Relaxed surfaces of C3Nb2Ti2O6Mg5 (P-3m1)

Miller indices refer to the conventional cell with roughly a = 3.0 Å, c = 22.3 Å. A slab's termination, or an adsorbate's site, needn't be the most stable one. Unless it was free, the lattice is the bulk crystal's, which may come from another functional.

A (01-16) slab (15 C, 25 Mg, 10 Nb, 30 O and 10 Ti atoms), relaxed in r2SCAN:
90
Lattice="3.0444 0 0 0 27.463 0 0 0 23.6837" pbc="T T F"
C 1.522 1.709 7.33
C 1.522 25.917 7.287
C 1.522 22.648 7.352
Nb 0 0.029 7.489
Nb 0 24.323 7.516
Ti 0 3.124 7.584
O 1.522 4.864 7.577
O 1.522 16.694 7.64
O 1.522 19.641 7.628
Ti 0 21.333 7.621
Mg 0 6.316 7.662
O 1.522 7.807 7.665
Mg 0 9.279 7.717
O 1.522 10.766 7.684
Mg 0 12.243 7.715
O 1.522 13.728 7.666
Mg 0 15.21 7.691
Mg 0 18.178 7.661
Nb 1.522 1.647 9.639
C 0 3.221 9.639
Ti 1.522 22.823 9.575
C 0 24.251 9.623
Nb 1.522 25.816 9.616
C 0 27.454 9.557
Ti 1.522 4.621 9.722
O 0 6.322 9.744
Mg 1.522 16.71 9.74
O 0 18.204 9.739
Mg 1.522 19.667 9.706
O 0 21.169 9.682
Mg 1.522 7.774 9.769
O 0 9.278 9.799
Mg 1.522 10.762 9.782
O 0 12.252 9.791
Mg 1.522 13.741 9.765
O 0 15.229 9.763
Ti 0 24.342 11.689
C 1.522 1.519 11.842
C 1.522 4.754 11.843
Mg 0 15.25 11.842
O 1.522 16.74 11.829
Mg 0 18.225 11.819
O 1.522 19.728 11.791
Mg 0 21.214 11.806
O 1.522 22.667 11.8
C 1.522 25.747 11.84
Nb 0 27.366 11.833
Nb 0 3.134 11.851
O 1.522 7.833 11.884
Mg 0 9.286 11.878
O 1.522 10.773 11.893
Mg 0 12.275 11.865
O 1.522 13.76 11.855
Ti 0 6.158 11.995
O 0 12.296 13.945
Mg 1.522 13.79 13.944
O 0 15.271 13.92
Mg 1.522 16.76 13.918
O 0 18.248 13.893
Mg 1.522 19.739 13.901
O 0 21.223 13.885
Mg 1.522 22.726 13.915
O 0 24.178 13.94
Nb 1.522 1.39 14.045
O 0 9.331 14.001
Mg 1.522 10.834 13.977
Ti 1.522 25.88 13.962
C 0 27.28 14.045
C 0 3.046 14.127
Nb 1.522 4.684 14.068
C 0 6.25 14.061
Ti 1.522 7.677 14.109
Mg 0 12.322 16.023
O 1.522 13.806 16.043
Mg 0 15.29 15.992
O 1.522 16.772 16.017
Mg 0 18.258 15.969
O 1.522 19.734 16
Mg 0 21.221 15.967
O 1.522 22.693 16.019
Mg 0 24.184 16.022
Ti 0 9.167 16.063
O 1.522 10.859 16.056
O 1.522 25.636 16.107
Ti 0 27.377 16.1
Nb 0 3.008 16.194
Nb 0 6.177 16.167
C 1.522 7.852 16.332
C 1.522 1.328 16.353
C 1.522 4.584 16.397
